Relaxed point defects in Sn2GeSi (I-42d)

Each is one defect in a periodic cell, named by the atoms that it adds and removes. Nearby atoms may have rearranged, and its site needn't be the most stable one. Unless it was free, the lattice is the bulk crystal's, which may come from another functional.

One interstitial P atom (Ge12PSi12Sn24, charge -2, atomic moments summing to 0.5 μB), loosely relaxed in r2SCAN:
49
Lattice="3.0347 -9.1042 -6.0695 3.0347 9.1042 -6.0695 9.1042 -3.0347 6.0695" pbc="T T T"
Ge 5.907 -3.086 -9.161
Si 9.127 -0.038 -9.06
Ge 6.081 2.999 -9.108
Sn 7.579 -1.558 -7.605
Sn 4.565 1.507 -7.515
Sn 4.564 -4.629 -7.423
Ge 3.086 -8.982 -6.11
Ge 9.168 -3.056 -6.105
Si 6.112 -0.025 -6.102
Ge 9.067 3.037 -6.06
Si 6.042 6.043 -6.063
Si 6.169 -6.074 -5.983
Ge 3.069 -3.014 -5.994
Sn 13.633 -4.368 -4.6
Sn 10.681 -1.519 -4.573
Sn 7.502 1.52 -4.554
Sn 4.674 -7.589 -4.516
Sn 7.637 -4.519 -4.512
Sn 4.655 -1.504 -4.522
Sn 4.572 4.536 -4.516
Ge 9.06 -0.036 -3.131
Ge 9.106 -6.057 -2.971
Si 6.096 -3.054 -3.036
Si 12.167 -2.951 -3.007
Ge 3.023 -0.087 -3.028
Si 6.051 3.022 -3.004
Ge 9.112 6.052 -3.005
Sn 10.583 1.546 -1.675
Sn 10.681 -10.494 -1.62
Sn 7.571 -7.622 -1.479
Sn 4.536 -4.514 -1.527
Sn 10.7 -4.525 -1.518
Sn 1.475 -1.582 -1.49
Sn 7.601 -1.562 -1.525
Sn 4.495 1.532 -1.537
Sn 7.64 4.428 -1.492
Si 9.117 -3.084 -0.051
Ge 6.005 -0.051 -0.054
Si 9.129 -9.109 -0.019
Ge 12.022 0.053 0.031
Si 9.246 2.948 0.065
Sn 10.604 -7.597 1.517
Sn 7.611 -4.541 1.493
Sn 4.51 -1.561 1.537
Sn 10.576 -1.644 1.533
Sn 7.485 1.523 1.484
P 10.394 1.588 1.526
Si 9.24 0.156 2.886
Si 9.113 -6.074 2.96

One interstitial P atom (Ge12PSi12Sn24, atomic moments summing to 0.5 μB), loosely relaxed in r2SCAN:
49
Lattice="3.0347 -9.1042 -6.0695 3.0347 9.1042 -6.0695 9.1042 -3.0347 6.0695" pbc="T T T"
Ge 6.041 0.075 -11.843
Ge 5.981 3.111 -9.098
Ge 6.055 -3.053 -9.03
Si 9.114 0.013 -9.047
Sn 7.61 -1.499 -7.564
Sn 4.547 1.502 -7.557
Sn 4.534 -4.605 -7.536
Si 12.116 -0.166 -6.198
P 3.898 7.056 -6.178
Si 6.13 0.043 -6.109
Ge 3.072 3.083 -6.052
Si 6.059 -6.065 -6.021
Ge 9.089 -3.04 -6.009
Si 5.936 6.179 -5.745
Sn 4.639 -1.454 -4.636
Sn 7.513 -4.543 -4.49
Sn 10.641 -1.506 -4.507
Sn 7.582 1.539 -4.531
Sn 4.626 -7.495 -4.401
Sn 13.531 -4.526 -4.368
Sn 4.59 4.439 -4.358
Ge 3.114 0.131 -3.168
Ge 9.082 -6.075 -3.011
Si 6.019 -2.969 -3.034
Ge 9.164 0.086 -2.997
Ge 9.107 5.963 -3.008
Si 12.056 -2.998 -2.928
Si 6.097 2.932 -2.916
Sn 1.897 -2.021 -2.365
Sn 10.681 -10.736 -1.555
Sn 7.596 -1.507 -1.55
Sn 7.559 -7.614 -1.47
Sn 10.564 -4.52 -1.465
Sn 4.303 -4.275 -1.537
Sn 10.724 1.671 -1.484
Sn 4.538 1.51 -1.408
Sn 7.569 4.485 -1.43
Ge 5.905 -5.996 -0.138
Ge 12.121 -6.066 0.004
Si 9.057 -3.004 -0.012
Ge 6.095 -0.03 0.048
Si 9.143 3.061 0.063
Sn 10.535 -7.746 1.31
Sn 7.5 -4.553 1.37
Sn 10.549 -1.453 1.465
Sn 7.625 1.521 1.554
Sn 4.585 -1.475 1.651
Si 8.977 -6.219 2.659
Si 9.098 -0.014 3.062

One interstitial F atom (FGe32Si32Sn64, charge -1), loosely relaxed in r2SCAN:
129
Lattice="12.139 12.139 0 -12.139 12.139 0 0 12.139 12.1391" pbc="T T T"
Ge -0.004 0.045 0.009
Ge 0.001 6.069 0.003
Si -9.065 9.095 0.01
Si -3.037 9.104 0.003
Si 3.034 9.105 0.002
Si 9.064 9.112 0.006
Ge -6.07 12.146 0
Ge 0.001 12.14 0.004
Ge 6.07 12.143 0.004
Si -9.096 15.178 0
Si 3.039 15.172 0.004
Si 9.096 15.178 0.004
Ge -6.065 18.202 -0.001
Ge 0.009 18.169 0.007
Ge 6.07 18.203 0.006
Sn -1.554 4.547 1.523
Sn -4.517 7.582 1.521
Sn 1.553 7.584 1.52
Sn -7.609 10.617 1.521
Sn -1.553 10.617 1.521
Sn 4.517 10.617 1.522
Sn 7.629 13.646 1.529
Sn -10.583 13.671 1.518
Sn -4.518 13.653 1.515
Sn 1.554 13.653 1.521
Sn -7.621 16.69 1.517
Sn -1.554 16.672 1.518
Sn 4.509 16.691 1.532
Sn -4.527 19.722 1.518
Sn 1.528 19.745 1.492
Sn -1.522 22.729 1.485
Ge -0.003 9.104 3.04
Si -3.035 12.141 3.037
Si 3.037 12.141 3.039
Ge -6.071 15.175 3.038
Ge -0.001 15.174 3.043
Ge 6.068 15.172 3.036
Si -9.102 18.21 3.038
Si -3.028 18.212 3.034
Si 3.022 18.222 3.031
Si 9.102 18.206 3.039
Ge -6.069 21.245 3.043
Ge 6.068 21.242 3.045
Si -3.016 24.262 3.024
Si 3.031 24.275 3.034
Ge -0.001 27.314 3.044
Ge -0.001 21.244 3.058
Sn -1.521 7.545 4.555
Sn -4.552 10.652 4.553
Sn 1.518 10.654 4.555
Sn -7.59 13.615 4.552
Sn -1.515 13.618 4.553
Sn 4.553 13.618 4.56
Sn -10.624 16.724 4.554
Sn -4.548 16.726 4.552
Sn 1.527 16.726 4.554
Sn 7.584 16.719 4.56
Sn -7.586 19.691 4.554
Sn -1.513 19.69 4.562
Sn 4.549 19.675 4.554
Sn -4.547 22.805 4.552
Sn 1.514 22.79 4.564
Sn -1.528 25.752 4.551
Si -6.071 12.14 6.071
Si 0.002 12.149 6.069
Ge -9.103 15.175 6.072
Ge -3.032 15.175 6.073
Ge 3.028 15.168 6.08
Si -6.07 18.21 6.071
Si -0.001 18.207 6.073
Si 6.07 18.212 6.078
Ge -9.094 21.248 6.072
Ge -3.037 21.244 6.072
Ge 3.04 21.244 6.073
Ge 9.093 21.239 6.07
Si -6.075 24.272 6.077
Si -0.003 24.284 6.072
Ge -3.028 27.315 6.078
Si -0.005 30.339 6.069
Sn -1.486 10.621 7.562
Sn 1.496 13.634 7.608
Sn -4.585 13.65 7.591
Sn -7.552 16.69 7.59
Sn -1.478 16.69 7.588
Sn 4.589 16.682 7.588
Sn -10.654 19.716 7.565
Sn -4.588 19.726 7.589
Sn 1.484 19.722 7.59
Sn 7.564 19.702 7.605
Sn -7.568 22.777 7.608
Sn -1.483 22.759 7.589
Sn 4.588 22.756 7.588
Sn -4.593 25.794 7.588
Sn 1.479 25.792 7.589
Sn -1.499 28.842 7.605
Si 0 9.103 9.044
Si -6.068 15.174 9.106
Si 0.004 15.176 9.099
Ge -3.038 18.209 9.107
Ge 3.036 18.209 9.107
Si -6.069 21.247 9.099
Si 0.001 21.244 9.106
Si 6.07 21.241 9.097
Ge -3.039 24.28 9.107
Ge 3.034 24.28 9.107
Ge 9.109 24.276 9.11
Si -6.072 27.31 9.114
Si -0.002 27.313 9.099
Ge 3.029 30.35 9.109
Ge -9.154 24.233 9.162
Ge -2.998 30.39 9.155
Sn -1.517 13.708 10.625
Sn -4.555 16.652 10.627
Sn 1.518 16.651 10.622
Sn -7.571 19.756 10.622
Sn -1.518 19.758 10.624
Sn 4.556 19.758 10.624
Sn -4.554 22.72 10.624
Sn 1.517 22.721 10.624
Sn 7.571 22.721 10.62
Sn -7.601 25.815 10.608
Sn -1.517 25.828 10.624
Sn 4.553 25.827 10.627
Sn -4.542 28.798 10.605
Sn 1.518 28.773 10.622
Sn -10.703 22.64 10.699
Sn -1.444 31.968 10.691
Si -3.044 27.312 12.138
F -0.01 33.392 12.08

One interstitial F atom (FGe32Si32Sn64, charge +1), loosely relaxed in r2SCAN:
129
Lattice="12.139 12.139 0 -12.139 12.139 0 0 12.139 12.1391" pbc="T T T"
Ge -0.004 6.063 0.003
Si -3.034 9.094 0.001
Si 3.029 9.096 0.001
Si 9.117 9.122 -0.001
Ge -6.041 12.131 0.004
Ge 0 12.132 0.004
Ge 6.058 12.133 0.005
Si -3.029 15.172 0.007
Si 3.03 15.168 0.004
Si 9.003 15.25 0.033
Ge 0.004 18.187 0.004
Ge 6.057 18.201 0.014
Si 3.096 21.178 0.046
Ge 11.767 12.474 0.331
Sn -1.571 4.56 1.52
Sn -4.521 7.58 1.514
Sn 1.552 7.572 1.513
Sn -7.592 10.623 1.523
Sn -1.551 10.607 1.518
Sn 4.511 10.604 1.519
Sn -4.503 13.65 1.525
Sn 1.551 13.644 1.517
Sn -10.52 13.687 1.549
Sn 7.578 13.66 1.535
Sn -7.605 16.685 1.512
Sn -1.55 16.677 1.53
Sn 4.492 16.69 1.527
Sn -4.499 19.72 1.509
Sn 1.524 19.711 1.525
Sn -1.679 22.754 1.66
Ge -0.004 9.089 3.033
Si -3.027 12.128 3.037
Si 3.032 12.129 3.032
Ge -6.065 15.168 3.035
Ge 0.004 15.166 3.041
Ge 12.11 15.156 3.025
Si -9.107 18.19 3.023
Si -3.028 18.208 3.035
Si 9.09 18.209 3.043
Ge -6.067 21.232 3.026
Ge 6.076 21.234 3.048
Si 3.049 24.254 3.047
Si 9.014 12.169 3.122
Ge 6.037 15.184 3.055
Si 3.024 18.217 3.05
Ge -0.003 21.258 3.052
Sn -1.528 7.543 4.549
Sn 1.521 10.635 4.541
Sn -1.516 13.609 4.55
Sn -10.62 16.682 4.521
Sn -4.543 16.716 4.549
Sn -7.575 19.661 4.532
Sn -4.54 10.645 4.558
Sn -7.569 13.603 4.553
Sn 4.527 13.612 4.558
Sn 1.509 16.72 4.562
Sn 7.575 16.722 4.56
Sn -1.52 19.683 4.556
Sn 4.549 19.686 4.562
Sn -4.597 22.779 4.589
Sn 1.517 22.793 4.572
Sn -1.534 25.757 4.581
Si 12.118 18.14 6.007
Ge -9.089 21.222 6.044
Si 0.002 12.121 6.054
Si 6.06 12.153 6.069
Ge -3.03 15.164 6.069
Ge 3.024 15.172 6.086
Ge 9.093 15.185 6.088
Si -6.066 18.195 6.065
Si -0.005 18.211 6.077
Si 6.063 18.208 6.081
Ge -3.036 21.244 6.073
Ge 3.038 21.242 6.083
Ge 9.111 21.239 6.088
Si -0.007 24.278 6.081
Si 6.078 24.263 6.075
Ge 3.034 27.29 6.059
Sn -10.624 19.6 7.472
Sn -7.515 22.734 7.547
Sn -1.447 10.606 7.589
Sn -4.569 13.629 7.586
Sn 1.456 13.638 7.58
Sn -7.538 16.655 7.567
Sn -1.483 16.68 7.582
Sn 4.584 16.683 7.594
Sn -4.581 19.707 7.579
Sn 1.48 19.72 7.593
Sn 7.551 19.718 7.597
Sn -1.484 22.75 7.592
Sn 4.589 22.755 7.595
Sn -4.59 25.785 7.596
Sn 1.482 25.786 7.594
Sn -1.484 28.824 7.6
Ge 3.106 12.171 9.042
Si -12.108 21.088 8.969
Si 0.001 15.177 9.113
Ge -3.038 18.199 9.106
Ge 3.036 18.211 9.107
Si -6.053 21.236 9.098
Si -0.002 21.237 9.109
Si 6.072 21.242 9.11
Ge -3.03 24.279 9.108
Ge 3.029 24.272 9.111
Ge 9.121 24.255 9.119
Si -6.06 27.319 9.108
Si 0.003 27.31 9.108
Si 6.071 27.284 9.094
Ge 3.047 30.311 9.085
Ge -3.027 30.361 9.117
Sn -10.252 22.337 10.244
Sn -1.649 13.826 10.613
Sn -4.605 16.677 10.604
Sn 1.516 16.658 10.62
Sn -7.558 19.72 10.599
Sn -1.52 19.748 10.621
Sn 4.554 19.757 10.625
Sn -4.538 22.711 10.617
Sn 1.513 22.714 10.625
Sn 7.581 22.721 10.63
Sn -7.555 25.821 10.637
Sn -1.513 25.825 10.628
Sn 4.546 25.821 10.623
Sn -4.539 28.791 10.628
Sn 1.524 28.781 10.619
Sn -1.488 31.898 10.636
F -11.872 23.331 11.197
Si 3.05 15.184 12.119
Ge -6.058 30.352 12.136

One interstitial N atom (Ge12NSi12Sn24, charge -3), loosely relaxed in r2SCAN:
49
Lattice="3.0347 -9.1042 -6.0695 3.0347 9.1042 -6.0695 9.1042 -3.0347 6.0695" pbc="T T T"
Ge 5.668 -3.328 -9.41
Si 9.059 -0.084 -9.042
Sn 7.491 -1.737 -7.709
Sn 4.62 1.405 -7.591
Sn 4.546 -4.667 -7.4
Ge 9.21 -3.102 -6.164
Si 6.165 -0.093 -6.126
Ge 3.082 2.933 -6.146
Si 6.013 6.019 -6.07
Si 6.144 -6.102 -5.979
Ge 3.03 -3.035 -6.01
Ge 9.057 3.016 -6.046
Sn 13.664 -4.324 -4.647
Sn 10.642 -1.519 -4.592
Sn 4.563 4.453 -4.564
Sn 4.635 -7.626 -4.526
Sn 7.611 -4.489 -4.549
Sn 4.595 -1.476 -4.549
Sn 7.475 1.507 -4.535
Ge 3.036 -6.092 -3.07
Si 6.057 -3.03 -3.052
Si 12.138 -2.992 -3.057
Ge 2.964 -0.012 -3.068
Ge 9.086 0.002 -3.077
Si 12.101 3.025 -3.066
Ge 9.021 -6.088 -3.004
Si 6.098 3.074 -2.987
Ge 9.085 6.068 -2.946
Sn 10.772 -10.359 -1.804
Sn 10.653 -4.562 -1.559
Sn 4.492 1.556 -1.584
Sn 7.527 -7.671 -1.476
Sn 4.529 -4.526 -1.525
Sn 1.47 -1.567 -1.507
Sn 7.578 -1.561 -1.53
Sn 10.635 1.504 -1.542
Sn 7.82 4.279 -1.36
Ge 12.146 -11.961 -0.133
Si 9.142 -9.155 -0.067
Ge 5.902 -0.095 -0.08
Si 9.095 -3.09 -0.049
Si 9.46 2.666 0.442
Sn 7.337 1.49 1.413
Sn 10.539 -7.606 1.509
Sn 7.564 -4.527 1.525
Sn 10.549 -1.546 1.456
Sn 4.459 -1.598 1.56
N 10.309 1.77 1.718
Si 9.428 0.511 2.589

One interstitial N atom (Ge12NSi12Sn24, charge -1), loosely relaxed in r2SCAN:
49
Lattice="3.0347 -9.1042 -6.0695 3.0347 9.1042 -6.0695 9.1042 -3.0347 6.0695" pbc="T T T"
Ge 6.169 -3.06 -9.053
Sn 4.536 -4.596 -7.643
Sn 7.707 -1.53 -7.561
Sn 4.662 1.43 -7.608
Si 6.046 -6.083 -6.117
Si 6.143 -0.059 -6.072
Ge 3.121 2.949 -6.118
Si 6.051 5.957 -6.072
Ge 9.206 -3.099 -6.043
Ge 9.087 3.01 -6.018
Sn 4.663 -7.647 -4.567
Sn 7.439 -4.462 -4.61
Sn 4.523 -1.472 -4.583
Sn 10.761 -1.53 -4.579
Sn 13.798 -4.53 -4.51
Sn 7.568 1.471 -4.509
Sn 4.608 4.46 -4.514
Sn 9.918 -7.914 -4.244
Ge 3.115 -6.105 -3.083
Si 12.224 -3.061 -3.056
Si 6.004 -2.971 -3.061
Ge 2.939 0.036 -3.096
Si 6.15 -9.131 -3.029
Ge 8.891 -5.909 -2.975
Ge 9.201 -0.008 -3.047
Si 6.137 2.994 -2.974
Ge 9.214 6.047 -2.897
Sn 10.925 -10.416 -1.686
Sn 10.645 -4.512 -1.556
Sn 7.611 -1.552 -1.564
Sn 4.489 1.536 -1.582
Sn 10.793 1.538 -1.58
Sn 4.583 -4.548 -1.518
Sn 1.554 -1.576 -1.491
Sn 7.583 -7.629 -1.43
Sn 7.73 4.347 -1.356
Si 9.217 -9.152 -0.09
Ge 5.857 -0.18 -0.123
Ge 12.145 -6.087 -0.048
Si 9.076 -3.071 -0.05
Ge 0.042 0.013 -0.029
Si 9.415 2.874 0.144
N 8.908 1.685 1.279
Sn 10.526 -1.499 1.414
Sn 10.638 -7.631 1.475
Sn 7.631 -4.573 1.542
Sn 4.488 -1.709 1.579
Si 9.243 0.479 2.501
Si 9.211 -6.074 2.966

One interstitial N atom (Ge12NSi12Sn24, charge -2, atomic moments summing to 0.6 μB), loosely relaxed in r2SCAN:
49
Lattice="3.0347 -9.1042 -6.0695 3.0347 9.1042 -6.0695 9.1042 -3.0347 6.0695" pbc="T T T"
Ge 5.723 -3.267 -9.366
Si 9.065 -0.095 -9.066
Sn 7.518 -1.685 -7.661
Sn 4.593 1.406 -7.618
Sn 4.594 -4.678 -7.371
Ge 9.183 -3.132 -6.155
Si 6.104 -0.1 -6.126
Si 5.999 6.018 -6.079
Si 6.169 -6.133 -5.966
Ge 3.033 -3.066 -6.012
Ge 9.048 3.021 -6.048
Sn 13.684 -4.285 -4.688
Sn 10.624 -1.515 -4.605
Sn 7.478 1.485 -4.553
Sn 4.542 4.453 -4.58
Sn 4.633 -7.625 -4.521
Sn 7.6 -4.514 -4.531
Sn 4.577 -1.503 -4.541
Ge 3.035 -6.099 -3.066
Si 12.122 -3.006 -3.084
Ge 2.969 -0.004 -3.079
Ge 9.076 -0.005 -3.073
Si 12.097 3.014 -3.056
Ge 9.033 -6.095 -2.996
Si 6.051 -3.045 -3.047
Si 6.083 3.06 -3.016
Ge 9.118 6.072 -2.97
Sn 10.753 -10.346 -1.782
Sn 10.674 -4.58 -1.559
Sn 4.51 1.538 -1.582
Sn 7.521 -7.66 -1.476
Sn 4.518 -4.529 -1.522
Sn 1.48 -1.563 -1.532
Sn 7.587 -1.589 -1.536
Sn 10.617 1.509 -1.529
Sn 7.813 4.279 -1.394
Si 9.127 -9.144 -0.064
Si 9.115 -3.099 -0.054
Ge 5.918 -0.12 -0.092
Ge 12.175 -0.102 -0.093
Si 9.456 2.707 0.456
Sn 7.339 1.478 1.403
Sn 10.536 -7.616 1.522
Sn 7.59 -4.541 1.513
Sn 4.464 -1.615 1.538
Sn 10.552 -1.531 1.454
N 10.251 1.888 1.826
Si 9.437 0.522 2.623
Ge 9.149 -2.833 5.908

One interstitial N atom (Ge12NSi12Sn24, atomic moments summing to 0.5 μB), loosely relaxed in r2SCAN:
49
Lattice="3.0347 -9.1042 -6.0695 3.0347 9.1042 -6.0695 9.1042 -3.0347 6.0695" pbc="T T T"
Ge 6.189 -2.985 -9.109
Sn 4.647 -4.532 -7.599
Sn 7.731 -1.512 -7.572
Sn 4.694 1.429 -7.628
Si 6.095 -6.081 -6.096
Ge 9.214 -3.096 -6.052
Ge 3.067 -3.044 -6.096
Si 6.168 -0.054 -6.082
Ge 3.159 2.931 -6.127
Si 5.987 5.986 -6.097
Ge 9.031 3.061 -6.024
Sn 4.626 -7.623 -4.606
Sn 7.493 -4.479 -4.594
Sn 13.754 -4.5 -4.581
Sn 4.596 -1.499 -4.583
Sn 10.76 -1.519 -4.592
Sn 7.566 1.483 -4.509
Sn 4.603 4.464 -4.516
Sn 9.855 -7.956 -4.22
Si 6.132 -9.105 -3.067
Ge 3.105 -6.082 -3.101
Si 6.049 -2.996 -3.05
Si 12.232 -3.036 -3.07
Ge 3.018 -0.016 -3.085
Ge 9.205 0 -3.056
Si 6.14 3.003 -2.973
Ge 8.931 -5.905 -2.932
Ge 9.148 6.003 -2.936
Sn 10.714 -10.296 -1.822
Sn 7.655 -1.572 -1.568
Sn 4.518 1.532 -1.569
Sn 4.543 -4.506 -1.534
Sn 10.694 -4.503 -1.547
Sn 1.512 -1.546 -1.53
Sn 10.761 1.502 -1.527
Sn 7.51 -7.568 -1.445
Sn 7.724 4.286 -1.293
Si 9.149 -9.064 -0.096
Ge 5.869 -0.232 -0.139
Si 9.106 -3.085 -0.04
Si 9.362 2.732 0.282
Sn 10.639 -1.575 1.401
Sn 10.618 -7.604 1.482
Sn 7.624 -4.576 1.526
N 8.884 1.536 1.451
Sn 4.439 -1.715 1.555
Si 9.43 0.356 2.618
Si 9.154 -6.082 2.99
Ge 9.092 -2.911 5.912

One interstitial B atom (BGe12Si12Sn24, charge +3), loosely relaxed in r2SCAN:
49
Lattice="3.0347 -9.1042 -6.0695 3.0347 9.1042 -6.0695 9.1042 -3.0347 6.0695" pbc="T T T"
Ge 6.159 -2.935 -9.033
Sn 4.817 1.254 -7.837
Sn 4.65 -4.55 -7.593
Sn 7.656 -1.393 -7.551
Si 6.088 -6.106 -6.092
Ge 3.072 -3.077 -6.089
Si 6.041 6.01 -6.085
Ge 9.102 -3.028 -6.046
Si 6.085 -0.001 -5.992
Sn 4.6 -7.626 -4.584
Sn 7.552 -4.575 -4.579
Sn 13.718 -4.553 -4.562
Sn 4.611 -1.59 -4.553
Sn 10.687 -1.505 -4.598
Sn 7.575 1.546 -4.549
Sn 4.6 4.594 -4.462
Si 6.113 -9.092 -3.069
Ge 3.082 -6.018 -3.077
Si 12.136 -3.05 -3.085
Ge 9.1 -0.03 -3.098
Ge 9.117 -6.009 -3
Si 6.098 -3.081 -3.047
Ge 3.093 -0.105 -3.007
Si 6.077 2.996 -3.02
Ge 9.113 6 -3.026
Sn 10.641 1.577 -1.725
Sn 10.589 -10.545 -1.585
Sn 7.634 -1.605 -1.57
Sn 7.597 -7.617 -1.537
Sn 4.578 -4.52 -1.502
Sn 10.704 -4.534 -1.509
Sn 1.517 -1.594 -1.516
Sn 4.551 1.515 -1.529
Sn 7.544 4.49 -1.468
Si 9.092 -3.111 -0.058
Ge 5.982 -0.186 -0.101
Si 9.107 -9.093 -0.049
Ge 6.079 -6.088 -0.028
Si 9.205 2.939 0.003
Ge 11.544 0.487 0.508
B 9.778 1.346 1.331
Sn 10.595 -7.609 1.462
Sn 7.61 -4.578 1.484
Sn 10.595 -1.736 1.531
Sn 4.474 -1.623 1.549
Sn 7.357 1.439 1.45
Si 9.168 -6.042 2.942
Si 9.229 0.021 2.941
Ge 9.116 -2.996 5.974

One interstitial B atom (BGe12Si12Sn24, charge -1), relaxed in r2SCAN:
49
Lattice="3.0347 -9.1042 -6.0695 3.0347 9.1042 -6.0695 9.1042 -3.0347 6.0695" pbc="T T T"
Ge 6.209 -2.972 -9.104
Sn 4.727 -4.51 -7.551
Sn 7.739 -1.452 -7.587
Sn 4.688 1.457 -7.628
Ge 3.079 -3.029 -6.113
Ge 9.206 -3.041 -6.052
Si 6.162 -0.027 -6.076
Ge 3.148 2.955 -6.118
Si 5.995 5.992 -6.075
Si 6.138 -6.069 -6.048
Ge 9.036 3.079 -5.993
Sn 4.635 -7.619 -4.611
Sn 13.808 -4.479 -4.591
Sn 7.524 -4.448 -4.57
Sn 4.629 -1.518 -4.576
Sn 10.776 -1.5 -4.571
Sn 7.566 1.492 -4.487
Sn 4.61 4.466 -4.509
Sn 9.844 -8.083 -4.021
Si 6.171 -9.057 -3.06
Ge 3.135 -6.07 -3.09
Si 12.248 -3.041 -3.065
Ge 8.947 -5.905 -2.963
Si 6.071 -2.999 -3.037
Ge 3.057 -0.097 -3.05
Ge 9.192 -0.009 -3.03
Si 6.124 3.001 -2.958
Ge 9.14 6.045 -2.945
Sn 10.618 -10.168 -1.888
Sn 10.674 -4.495 -1.557
Sn 4.557 -4.493 -1.511
Sn 7.632 -1.558 -1.517
Sn 1.487 -1.537 -1.461
Sn 4.524 1.522 -1.544
Sn 10.747 1.52 -1.523
Sn 7.535 -7.516 -1.418
Sn 7.697 4.372 -1.352
Ge 5.895 -0.172 -0.095
Si 9.154 -9.018 -0.049
Si 9.124 -3.073 -0.012
Si 9.328 2.884 0.174
Sn 10.748 -1.652 1.42
Sn 10.65 -7.582 1.508
Sn 4.453 -1.676 1.542
B 8.915 1.511 1.487
Sn 7.633 -4.557 1.553
Si 9.577 0.194 2.758
Si 9.171 -6.065 3.01
Ge 9.043 -2.829 5.875

One interstitial B atom (BGe12Si12Sn24, charge -3), loosely relaxed in r2SCAN:
49
Lattice="3.0347 -9.1042 -6.0695 3.0347 9.1042 -6.0695 9.1042 -3.0347 6.0695" pbc="T T T"
Ge 5.958 -3.149 -9.447
Sn 7.44 -1.527 -7.782
Sn 4.575 -4.574 -7.66
Sn 4.417 1.818 -7.461
Sn 3.83 6.814 -6.874
Ge 9.146 -3.129 -6.359
Si 5.936 0.062 -6.256
Si 6.142 -6.024 -6.157
Ge 3.099 -2.973 -6.127
Ge 15.121 -2.96 -5.995
Si 6.147 5.996 -6.003
Ge 3.009 3.416 -5.747
Sn 7.628 -4.499 -4.654
Sn 10.612 -1.564 -4.748
Sn 7.53 1.485 -4.72
Sn 4.643 -7.505 -4.614
Sn 4.551 -1.393 -4.544
Sn 13.575 -4.073 -4.185
Sn 5.068 4.505 -4.162
Ge 8.956 -0.176 -3.327
Si 6.08 -3.017 -3.154
Si 6.046 -9.09 -3.086
Ge 9.156 -6.052 -3.126
Ge 3.016 -6.031 -3.086
Si 11.984 2.894 -3.102
Ge 9.086 6.023 -3.019
Si 11.939 -2.692 -2.86
Ge 2.792 -0.275 -2.826
Si 6.364 2.78 -2.835
Sn 10.388 1.335 -1.733
Sn 7.599 -7.599 -1.587
Sn 4.569 -4.472 -1.607
Sn 7.568 -1.581 -1.559
Sn 4.505 1.428 -1.587
Sn 10.613 -10.593 -1.536
Sn 10.591 -4.472 -1.518
Sn 7.912 4.303 -1.348
Si 9.116 -9.074 -0.061
Ge 6.095 -6.016 -0.075
Si 9.134 -2.967 0.012
Ge 6.133 0.03 -0.005
Si 9.621 2.993 0.321
B 11.545 2.419 0.62
Sn 10.6 -7.527 1.455
Sn 7.641 -4.508 1.497
Sn 4.566 -1.489 1.522
Sn 7.77 1.527 1.484
Sn 10.695 -1.526 1.6
Si 9.113 -0.051 3.043

One interstitial B atom (BGe12Si12Sn24, charge -2, atomic moments summing to 0.5 μB), loosely relaxed in r2SCAN:
49
Lattice="3.0347 -9.1042 -6.0695 3.0347 9.1042 -6.0695 9.1042 -3.0347 6.0695" pbc="T T T"
Ge 5.951 -3.147 -9.445
Sn 7.48 -1.541 -7.775
Sn 4.577 -4.581 -7.662
Sn 4.459 1.743 -7.466
Sn 3.832 6.832 -6.884
Ge 9.154 -3.079 -6.277
Si 6.143 -6.023 -6.15
Si 5.997 0.032 -6.213
Ge 3.121 -2.975 -6.124
Ge 15.139 -2.944 -6.01
Si 6.15 6.028 -6.022
Ge 2.964 3.381 -5.813
Sn 10.64 -1.525 -4.682
Sn 7.551 1.494 -4.671
Sn 4.649 -7.503 -4.598
Sn 7.622 -4.501 -4.632
Sn 4.561 -1.399 -4.531
Sn 13.547 -4.128 -4.29
Sn 4.986 4.475 -4.29
Ge 8.954 -0.172 -3.246
Si 6.058 -9.083 -3.073
Ge 9.151 -6.054 -3.113
Ge 3.018 -6.044 -3.075
Si 6.073 -3.024 -3.135
Si 12.044 2.946 -3.13
Ge 9.086 6.038 -3.019
Si 11.974 -2.758 -2.859
Ge 2.792 -0.269 -2.836
Si 6.298 2.822 -2.848
Sn 10.451 1.387 -1.788
Sn 7.6 -7.595 -1.568
Sn 4.563 -4.485 -1.594
Sn 4.488 1.431 -1.584
Sn 10.609 -10.583 -1.537
Sn 10.591 -4.494 -1.502
Sn 7.546 -1.598 -1.525
Sn 7.85 4.346 -1.372
Ge 6.094 -6.017 -0.056
Si 9.126 -9.062 -0.046
Si 9.138 -2.973 0.014
Ge 6.117 0.038 -0.007
Si 9.577 2.955 0.265
B 11.522 2.407 0.589
Sn 10.634 -7.529 1.453
Sn 7.637 -4.493 1.494
Sn 4.565 -1.477 1.527
Sn 7.744 1.524 1.491
Sn 10.685 -1.531 1.598
Si 9.108 -0.045 3.037

One interstitial B atom (BGe12Si12Sn24, atomic moments summing to 0.5 μB), loosely relaxed in r2SCAN:
49
Lattice="3.0347 -9.1042 -6.0695 3.0347 9.1042 -6.0695 9.1042 -3.0347 6.0695" pbc="T T T"
Ge 6.207 -2.959 -9.122
Sn 7.727 -1.472 -7.57
Sn 4.684 1.445 -7.617
Sn 4.727 -4.479 -7.545
Ge 3.094 -3.028 -6.078
Si 6.161 -0.034 -6.069
Ge 3.145 2.947 -6.113
Si 5.966 5.994 -6.085
Si 6.138 -6.054 -6.046
Ge 9.212 -3.051 -6.045
Ge 9.007 3.08 -5.991
Sn 4.635 -7.589 -4.597
Sn 7.561 -4.486 -4.551
Sn 13.804 -4.447 -4.6
Sn 4.649 -1.523 -4.554
Sn 10.761 -1.505 -4.56
Sn 7.555 1.489 -4.48
Sn 4.599 4.461 -4.509
Sn 9.883 -8.028 -4.128
Si 6.137 -9.074 -3.059
Ge 3.108 -6.068 -3.081
Si 12.242 -3.036 -3.064
Si 6.096 -3.017 -3.02
Ge 3.079 -0.061 -3.042
Ge 9.191 0.004 -3.027
Si 6.127 3.011 -2.956
Ge 9.137 6.042 -2.97
Ge 8.947 -5.949 -2.883
Sn 10.64 -10.245 -1.831
Sn 4.539 -4.488 -1.517
Sn 10.708 -4.51 -1.539
Sn 7.658 -1.567 -1.518
Sn 1.495 -1.53 -1.51
Sn 4.541 1.54 -1.517
Sn 10.771 1.514 -1.535
Sn 7.486 -7.552 -1.398
Sn 7.703 4.396 -1.373
Si 9.132 -9.039 -0.052
Ge 5.868 -0.237 -0.096
Si 9.131 -3.089 -0.016
Si 9.362 2.932 0.121
Sn 10.722 -1.634 1.424
B 8.95 1.57 1.443
Sn 10.637 -7.59 1.495
Sn 7.624 -4.564 1.533
Sn 4.416 -1.698 1.553
Si 9.548 0.249 2.747
Si 9.164 -6.066 2.987
Ge 9.092 -2.829 5.882
